Relaxed crystal structures

Mn2Pd5In (P4/mmm), relaxed in r2SCAN:
{"group": "P4/mmm", "cell": {"a": 4.047, "c": 7.511}, "sites": [["In", "1a", 0, 0, 0], ["Pd", "1c", 0.5, 0.5, 0], ["Pd", "4i", 0, 0.5, 0.2659], ["Mn", "1b", 0, 0, 0.5], ["Mn", "1d", 0.5, 0.5, 0.5]]}
